Relaxed crystal structures

Bi2GaO5 (C2/c), relaxed in r2SCAN:
{"group": "C2/c", "cell": {"a": 15.566, "b": 6.98, "c": 10.801, "beta": 122.36}, "sites": [["Bi", "8f", 0.0412, 0.2323, 0.4829], ["Bi", "8f", 0.1418, 0.3858, 0.8462], ["Ga", "8f", 0.1932, 0.1028, 0.3017], ["O", "8f", 0.0082, 0.3653, 0.88], ["O", "8f", 0.0942, 0.0259, 0.1156], ["O", "8f", 0.1335, 0.3068, 0.3359], ["O", "8f", 0.1861, 0.3561, 0.6849], ["O", "8f", 0.2128, 0.0905, 0.9326]]}

Bi2GaO6 (P42/mnm), relaxed in r2SCAN:
{"group": "P4_2/mnm", "cell": {"a": 4.86, "c": 9.851}, "sites": [["Ga", "2a", 0, 0, 0], ["Bi", "4e", 0, 0, 0.3337], ["O", "4f", 0.2924, 0.2924, 0], ["O", "8j", 0.3132, 0.3132, 0.3427]]}

BiGaO2 (R-3m), relaxed in r2SCAN:
{"group": "R-3m", "cell": {"a": 3.147, "c": 20.223}, "sites": [["Bi", "3a", 0, 0, 0], ["Ga", "3b", 0, 0, 0.5], ["O", "6c", 0, 0, 0.1187]]}

BiIn2GaO5 (P-6m2), relaxed in r2SCAN:
{"group": "P-6m2", "cell": {"a": 3.334, "c": 12.923}, "sites": [["Bi", "1a", 0, 0, 0], ["O", "2g", 0, 0, 0.1836], ["In", "2h", "1/3", "2/3", 0.2678], ["O", "2i", "2/3", "1/3", 0.3484], ["Ga", "1f", "2/3", "1/3", 0.5], ["O", "1d", "1/3", "2/3", 0.5]]}

Y2BiGaO5 (P-6m2), relaxed in r2SCAN:
{"group": "P-6m2", "cell": {"a": 3.513, "c": 12.659}, "sites": [["Bi", "1a", 0, 0, 0], ["O", "2g", 0, 0, 0.188], ["Y", "2h", "1/3", "2/3", 0.2722], ["O", "2i", "2/3", "1/3", 0.3516], ["Ga", "1f", "2/3", "1/3", 0.5], ["O", "1d", "1/3", "2/3", 0.5]]}

BiScGaO4 (R-3m), relaxed in r2SCAN:
{"group": "R-3m", "cell": {"a": 3.363, "c": 56.966}, "sites": [["Bi", "3a", 0, 0, 0], ["Bi", "3b", 0, 0, 0.5], ["O", "6c", 0, 0, 0.0419], ["Sc", "6c", 0, 0, 0.3926], ["O", "6c", 0, 0, 0.7424], ["Ga", "6c", 0, 0, 0.7761], ["O", "6c", 0, 0, 0.4425], ["O", "6c", 0, 0, 0.8104]]}

BiGa2O4 (I41/amd), relaxed in r2SCAN:
{"group": "I4_1/amd", "origin": 2, "cell": {"a": 6.273, "c": 22.58}, "sites": [["Bi", "8e", 0, 0.25, -0.0014], ["Ga", "16g", 0.2514, 0.5014, 0.875], ["O", "16h", 0, 0.5073, 0.1698], ["O", "16h", 0, 0.5071, 0.331]]}

BiGaO2 (I-4m2), relaxed in r2SCAN:
{"group": "I-4m2", "cell": {"a": 3.168, "c": 13.417}, "sites": [["Ga", "2a", 0, 0, 0], ["Bi", "2c", 0, 0.5, 0.25], ["O", "4f", 0, 0.5, 0.0736]]}

Bi2In2Ga3SnO11 (P3m1), relaxed in r2SCAN:
{"group": "P3m1", "cell": {"a": 3.39, "c": 25.431}, "sites": [["Bi", "1a", 0, 0, 0], ["O", "1a", 0, 0, 0.095], ["Bi", "1b", "1/3", "2/3", 0.1458], ["O", "1c", "2/3", "1/3", 0.1977], ["Ga", "1c", "2/3", "1/3", 0.2733], ["O", "1b", "1/3", "2/3", 0.2753], ["O", "1c", "2/3", "1/3", 0.3505], ["In", "1b", "1/3", "2/3", 0.3887], ["O", "1a", 0, 0, 0.4309], ["Ga", "1a", 0, 0, 0.5059], ["O", "1b", "1/3", "2/3", 0.5101], ["O", "1a", 0, 0, 0.5864], ["Sn", "1b", "1/3", "2/3", 0.6271], ["O", "1c", "2/3", "1/3", 0.6677], ["Ga", "1c", "2/3", "1/3", 0.7484], ["O", "1b", "1/3", "2/3", 0.7439], ["O", "1c", "2/3", "1/3", 0.8234], ["In", "1b", "1/3", "2/3", 0.8657], ["O", "1a", 0, 0, 0.906]]}

Bi4In8Ga4O21 (Cm), relaxed in r2SCAN:
{"group": "Cm", "cell": {"a": 5.697, "b": 9.877, "c": 18.551, "beta": 95.99}, "sites": [["Bi", "2a", 0, 0, 0], ["Bi", "4b", 0.0002, 0.3342, 0.003], ["O", "2a", 0.048, 0, 0.1321], ["O", "4b", 0.043, 0.3352, 0.1307], ["In", "2a", 0.3984, 0, 0.1937], ["In", "4b", 0.3982, 0.3338, 0.1893], ["O", "2a", 0.7562, 0, 0.2494], ["O", "4b", 0.7489, 0.3291, 0.2485], ["Ga", "2a", 0.7841, 0, 0.3557], ["Ga", "4b", 0.7887, 0.3339, 0.355], ["O", "2a", 0.4476, 0, 0.3486], ["O", "4b", 0.4573, 0.3325, 0.3595], ["O", "2a", 0.7958, 0, 0.4597], ["O", "4b", 0.8375, 0.344, 0.4631], ["Ga", "2a", 0.5038, 0, 0.5163], ["In", "4b", 0.5097, 0.3322, 0.5153], ["O", "2a", 0.1887, 0, 0.5723], ["O", "4b", 0.1892, 0.3535, 0.5744], ["Bi", "2a", 0.8689, 0, 0.6626], ["O", "2a", 0.6048, 0, 0.751], ["O", "4b", 0.5725, 0.3409, 0.7539], ["In", "2a", 0.2725, 0, 0.8121], ["In", "4b", 0.267, 0.3298, 0.8139], ["O", "2a", 0.9552, 0, 0.8755], ["O", "4b", 0.9564, 0.3356, 0.8722]]}

Bi4In8Ga4O21 (Cm), relaxed in PBEsol:
{"group": "Cm", "cell": {"a": 5.763, "b": 9.815, "c": 18.648, "beta": 97.22}, "sites": [["Bi", "2a", 0, 0, 0], ["Bi", "4b", 0, 0.3332, 0.002], ["O", "2a", 0.0544, 0, 0.1315], ["O", "4b", 0.0524, 0.3348, 0.1307], ["In", "2a", 0.4088, 0, 0.1912], ["In", "4b", 0.4096, 0.3332, 0.1888], ["O", "2a", 0.7694, 0, 0.2487], ["O", "4b", 0.7637, 0.3314, 0.2484], ["Ga", "2a", 0.8121, 0, 0.353], ["Ga", "4b", 0.8105, 0.3345, 0.3545], ["O", "2a", 0.4777, 0, 0.3524], ["O", "4b", 0.4828, 0.3303, 0.3592], ["O", "2a", 0.8415, 0, 0.4572], ["O", "4b", 0.8586, 0.3491, 0.4648], ["Ga", "2a", 0.5631, 0, 0.5045], ["In", "4b", 0.5429, 0.3307, 0.5188], ["O", "2a", 0.1557, 0, 0.5885], ["O", "4b", 0.2136, 0.3525, 0.5698], ["Bi", "2a", 0.8822, 0, 0.6628], ["O", "2a", 0.5771, 0, 0.7581], ["O", "4b", 0.5584, 0.342, 0.7544], ["In", "2a", 0.2643, 0, 0.8154], ["In", "4b", 0.254, 0.3315, 0.8139], ["O", "2a", 0.9523, 0, 0.877], ["O", "4b", 0.9478, 0.3309, 0.8747]]}

Bi4Sc2In6Ga4O21 (Cm), relaxed in r2SCAN:
{"group": "Cm", "cell": {"a": 5.762, "b": 9.773, "c": 18.57, "beta": 97.34}, "sites": [["Bi", "2a", 0, 0, 0], ["Bi", "4b", 0.0001, 0.3332, 0.0025], ["O", "2a", 0.0563, 0, 0.134], ["O", "4b", 0.0539, 0.335, 0.1332], ["In", "2a", 0.4103, 0, 0.1937], ["In", "4b", 0.4113, 0.333, 0.1908], ["O", "2a", 0.773, 0, 0.2516], ["O", "4b", 0.7653, 0.3312, 0.2516], ["Ga", "2a", 0.816, 0, 0.3554], ["Ga", "4b", 0.8134, 0.3349, 0.3577], ["O", "2a", 0.4825, 0, 0.3555], ["O", "4b", 0.4867, 0.3296, 0.3636], ["O", "2a", 0.849, 0, 0.459], ["O", "4b", 0.8587, 0.35, 0.4674], ["Ga", "2a", 0.5666, 0, 0.5031], ["Sc", "4b", 0.5464, 0.332, 0.5184], ["O", "2a", 0.147, 0, 0.5842], ["O", "4b", 0.2228, 0.3475, 0.5668], ["Bi", "2a", 0.8792, 0, 0.6602], ["O", "2a", 0.5744, 0, 0.7575], ["O", "4b", 0.5569, 0.3419, 0.7534], ["In", "2a", 0.2631, 0, 0.8148], ["In", "4b", 0.2523, 0.3312, 0.8131], ["O", "2a", 0.9512, 0, 0.8764], ["O", "4b", 0.947, 0.3307, 0.8744]]}

Bi4In6Ga6O21 (Cm), relaxed in r2SCAN:
{"group": "Cm", "cell": {"a": 5.688, "b": 9.662, "c": 18.614, "beta": 97.16}, "sites": [["Bi", "2a", 0, 0, 0], ["Bi", "4b", 0.0013, 0.3327, 0.0027], ["O", "2a", 0.0522, 0, 0.1326], ["O", "4b", 0.0546, 0.3333, 0.1319], ["In", "2a", 0.4087, 0, 0.1912], ["In", "4b", 0.4112, 0.3331, 0.1924], ["O", "2a", 0.7655, 0, 0.2522], ["O", "4b", 0.7675, 0.3344, 0.2521], ["Ga", "2a", 0.8167, 0, 0.3568], ["Ga", "4b", 0.8109, 0.334, 0.3591], ["O", "2a", 0.4839, 0, 0.3625], ["O", "4b", 0.4828, 0.3299, 0.3595], ["O", "2a", 0.8635, 0, 0.4614], ["O", "4b", 0.8503, 0.3423, 0.4699], ["Ga", "2a", 0.5661, 0, 0.5021], ["Ga", "4b", 0.5474, 0.3318, 0.5212], ["O", "2a", 0.15, 0, 0.5813], ["O", "4b", 0.2308, 0.3391, 0.5647], ["Bi", "2a", 0.885, 0, 0.6594], ["O", "2a", 0.5739, 0, 0.7559], ["O", "4b", 0.5578, 0.3426, 0.7513], ["In", "2a", 0.2641, 0, 0.8147], ["In", "4b", 0.2531, 0.3314, 0.8121], ["O", "2a", 0.9522, 0, 0.8761], ["O", "4b", 0.9484, 0.3302, 0.8742]]}
